Relaxed structures from a DFT study of BCl3 adsorbed on bare Cu(100)

They can include metastable forms and reference structures, such as a clean host or a free molecule. Learned potentials proposed many of the starting structures, and made any amorphous part.

A slab (BCl3Cu64), relaxed in r2SCAN+rVV10 with the first 32 atoms held:
68
Lattice="10.07 0 0 0 10.07 0 0 0 26" pbc="T T F"
Cu 1.259 1.259 5
Cu 3.776 1.259 5
Cu 6.294 1.259 5
Cu 8.811 1.259 5
Cu 1.259 3.776 5
Cu 3.776 3.776 5
Cu 6.294 3.776 5
Cu 8.811 3.776 5
Cu 1.259 6.294 5
Cu 3.776 6.294 5
Cu 6.294 6.294 5
Cu 8.811 6.294 5
Cu 1.259 8.811 5
Cu 3.776 8.811 5
Cu 6.294 8.811 5
Cu 8.811 8.811 5
Cu 0 0 6.78
Cu 2.518 0 6.78
Cu 5.035 0 6.78
Cu 7.553 0 6.78
Cu 0 2.518 6.78
Cu 2.518 2.518 6.78
Cu 5.035 2.518 6.78
Cu 7.553 2.518 6.78
Cu 0 5.035 6.78
Cu 2.518 5.035 6.78
Cu 5.035 5.035 6.78
Cu 7.553 5.035 6.78
Cu 0 7.553 6.78
Cu 2.518 7.553 6.78
Cu 5.035 7.553 6.78
Cu 7.553 7.553 6.78
Cu 1.253 1.259 8.562
Cu 3.775 1.259 8.559
Cu 6.301 1.259 8.566
Cu 8.819 1.259 8.569
Cu 1.269 3.785 8.58
Cu 3.779 3.798 8.599
Cu 6.283 3.785 8.584
Cu 8.808 3.765 8.56
Cu 1.267 6.294 8.574
Cu 3.773 6.294 8.604
Cu 6.288 6.294 8.576
Cu 8.811 6.294 8.553
Cu 1.269 8.803 8.58
Cu 3.778 8.79 8.599
Cu 6.283 8.803 8.584
Cu 8.808 8.823 8.56
Cu 0.004 -0.001 10.303
Cu 2.519 0.022 10.298
Cu 5.035 0.013 10.294
Cu 7.559 0.007 10.298
Cu 0.004 2.519 10.303
Cu 2.519 2.496 10.298
Cu 5.035 2.505 10.294
Cu 7.559 2.511 10.298
Cu 7.588 5.034 10.289
Cu 10.043 5.032 10.287
Cu 7.588 7.554 10.289
Cu 10.043 7.556 10.287
Cu 2.463 4.991 10.365
Cu 5.05 5.062 10.389
Cu 5.05 7.526 10.389
Cu 2.463 7.597 10.365
B 4.63 6.293 12.124
Cl 2.743 6.294 12.472
Cl 5.364 4.76 12.866
Cl 5.364 7.828 12.865

A slab (BCl3Cu64), relaxed in r2SCAN+rVV10 with the first 32 atoms held:
68
Lattice="10.07 0 0 0 10.07 0 0 0 26" pbc="T T F"
Cu 1.259 1.259 5
Cu 3.776 1.259 5
Cu 6.294 1.259 5
Cu 8.811 1.259 5
Cu 1.259 3.776 5
Cu 3.776 3.776 5
Cu 6.294 3.776 5
Cu 8.811 3.776 5
Cu 1.259 6.294 5
Cu 3.776 6.294 5
Cu 6.294 6.294 5
Cu 8.811 6.294 5
Cu 1.259 8.811 5
Cu 3.776 8.811 5
Cu 6.294 8.811 5
Cu 8.811 8.811 5
Cu 0 0 6.78
Cu 2.518 0 6.78
Cu 5.035 0 6.78
Cu 7.553 0 6.78
Cu 0 2.518 6.78
Cu 2.518 2.518 6.78
Cu 5.035 2.518 6.78
Cu 7.553 2.518 6.78
Cu 0 5.035 6.78
Cu 2.518 5.035 6.78
Cu 5.035 5.035 6.78
Cu 7.553 5.035 6.78
Cu 0 7.553 6.78
Cu 2.518 7.553 6.78
Cu 5.035 7.553 6.78
Cu 7.553 7.553 6.78
Cu 1.26 1.257 8.574
Cu 3.775 1.26 8.574
Cu 6.293 1.259 8.572
Cu 8.814 1.257 8.573
Cu 1.26 3.774 8.572
Cu 3.779 3.778 8.58
Cu 6.293 3.778 8.583
Cu 8.814 3.774 8.574
Cu 1.259 6.296 8.572
Cu 3.777 6.292 8.578
Cu 6.294 6.292 8.588
Cu 8.81 6.295 8.58
Cu 1.257 8.813 8.575
Cu 3.773 8.814 8.573
Cu 6.295 8.812 8.575
Cu 8.81 8.81 8.579
Cu -0.001 0 10.313
Cu 2.518 0.001 10.313
Cu 5.035 0.003 10.31
Cu 7.552 0.003 10.309
Cu 0.002 2.517 10.309
Cu 2.518 2.519 10.312
Cu 5.035 2.513 10.311
Cu 7.553 2.507 10.308
Cu 0.011 5.035 10.308
Cu 2.513 5.035 10.309
Cu 5.032 5.037 10.331
Cu 7.564 5.027 10.313
Cu 0.002 7.552 10.312
Cu 2.514 7.553 10.311
Cu 5.025 7.565 10.303
Cu 7.55 7.555 10.323
Cl 7.954 4.675 13.378
Cl 4.987 5.228 13.36
B 6.632 5.811 13.378
Cl 6.953 7.523 13.429

A slab (BCl3Cu64), relaxed in rev-vdW-DF2 with the first 32 atoms held:
68
Lattice="10.204 0 0 0 10.204 0 0 0 26.3458" pbc="T T F"
Cu 1.276 1.276 5.066
Cu 3.826 1.276 5.066
Cu 6.378 1.276 5.066
Cu 8.928 1.276 5.066
Cu 1.276 3.826 5.066
Cu 3.826 3.826 5.066
Cu 6.378 3.826 5.066
Cu 8.928 3.826 5.066
Cu 1.276 6.378 5.066
Cu 3.826 6.378 5.066
Cu 6.378 6.378 5.066
Cu 8.928 6.378 5.066
Cu 1.276 8.928 5.066
Cu 3.826 8.928 5.066
Cu 6.378 8.928 5.066
Cu 8.928 8.928 5.066
Cu 0 0 6.87
Cu 2.551 0 6.87
Cu 5.102 0 6.87
Cu 7.653 0 6.87
Cu 0 2.551 6.87
Cu 2.551 2.551 6.87
Cu 5.102 2.551 6.87
Cu 7.653 2.551 6.87
Cu 0 5.102 6.87
Cu 2.551 5.102 6.87
Cu 5.102 5.102 6.87
Cu 7.653 5.102 6.87
Cu 0 7.653 6.87
Cu 2.551 7.653 6.87
Cu 5.102 7.653 6.87
Cu 7.653 7.653 6.87
Cu 1.276 1.268 8.679
Cu 3.815 1.279 8.669
Cu 6.378 1.274 8.662
Cu 8.94 1.279 8.669
Cu 1.276 3.82 8.675
Cu 3.836 3.838 8.694
Cu 6.378 3.832 8.685
Cu 8.919 3.838 8.694
Cu 1.276 6.38 8.668
Cu 3.849 6.375 8.708
Cu 6.378 6.381 8.713
Cu 8.906 6.375 8.708
Cu 1.276 8.935 8.673
Cu 3.834 8.919 8.689
Cu 6.378 8.921 8.684
Cu 8.922 8.919 8.689
Cu 5.099 0.025 10.422
Cu 7.656 0.025 10.422
Cu 0.006 2.546 10.432
Cu 2.546 2.546 10.433
Cu 5.101 2.516 10.42
Cu 7.654 2.516 10.42
Cu 0.01 5.103 10.425
Cu 2.541 5.103 10.425
Cu 0.02 7.652 10.434
Cu 2.531 7.652 10.434
Cu -0.001 10.201 10.438
Cu 2.552 10.201 10.438
Cu 5.134 5.087 10.522
Cu 7.621 5.087 10.522
Cu 5.058 7.706 10.488
Cu 7.697 7.706 10.488
B 6.378 5.492 12.29
Cl 6.377 7.381 12.621
Cl 4.843 4.759 13.036
Cl 7.913 4.76 13.035

A slab (BCl3Cu64), relaxed in vdW-DF2 with the first 32 atoms held:
68
Lattice="10.6168 0 0 0 10.6168 0 0 0 27.4118" pbc="T T F"
Cu 1.327 1.327 5.271
Cu 3.981 1.327 5.271
Cu 6.636 1.327 5.271
Cu 9.289 1.327 5.271
Cu 1.327 3.981 5.271
Cu 3.981 3.981 5.271
Cu 6.636 3.981 5.271
Cu 9.289 3.981 5.271
Cu 1.327 6.636 5.271
Cu 3.981 6.636 5.271
Cu 6.636 6.636 5.271
Cu 9.289 6.636 5.271
Cu 1.327 9.289 5.271
Cu 3.981 9.289 5.271
Cu 6.636 9.289 5.271
Cu 9.289 9.289 5.271
Cu 0 0 7.148
Cu 2.655 0 7.148
Cu 5.308 0 7.148
Cu 7.963 0 7.148
Cu 0 2.655 7.148
Cu 2.655 2.655 7.148
Cu 5.308 2.655 7.148
Cu 7.963 2.655 7.148
Cu 0 5.308 7.148
Cu 2.655 5.308 7.148
Cu 5.308 5.308 7.148
Cu 7.963 5.308 7.148
Cu 0 7.963 7.148
Cu 2.655 7.963 7.148
Cu 5.308 7.963 7.148
Cu 7.963 7.963 7.148
Cu 1.327 1.314 9.026
Cu 3.967 1.332 9.014
Cu 6.636 1.325 9.006
Cu 9.304 1.332 9.014
Cu 1.327 3.971 9.02
Cu 6.636 3.989 9.035
Cu 1.327 6.638 9.012
Cu 1.327 9.295 9.022
Cu 3.982 9.283 9.028
Cu 6.636 9.283 9.034
Cu 9.29 9.283 9.028
Cu 3.999 3.998 9.053
Cu 9.272 3.999 9.053
Cu 4.012 6.623 9.066
Cu 6.636 6.644 9.067
Cu 9.26 6.623 9.066
Cu 5.303 0.026 10.833
Cu 7.969 0.026 10.833
Cu 0.008 2.645 10.841
Cu 2.647 2.645 10.841
Cu 5.305 2.607 10.821
Cu 7.966 2.607 10.821
Cu 0.01 5.307 10.827
Cu 2.645 5.307 10.827
Cu 0.023 7.96 10.847
Cu 2.632 7.96 10.847
Cu 0 10.612 10.849
Cu 2.654 10.612 10.849
Cu 5.247 8.04 10.871
Cu 8.025 8.04 10.87
Cu 5.375 5.294 10.957
Cu 7.897 5.294 10.957
B 6.636 5.659 12.908
Cl 6.635 7.551 13.234
Cl 5.092 4.894 13.626
Cl 8.181 4.895 13.626
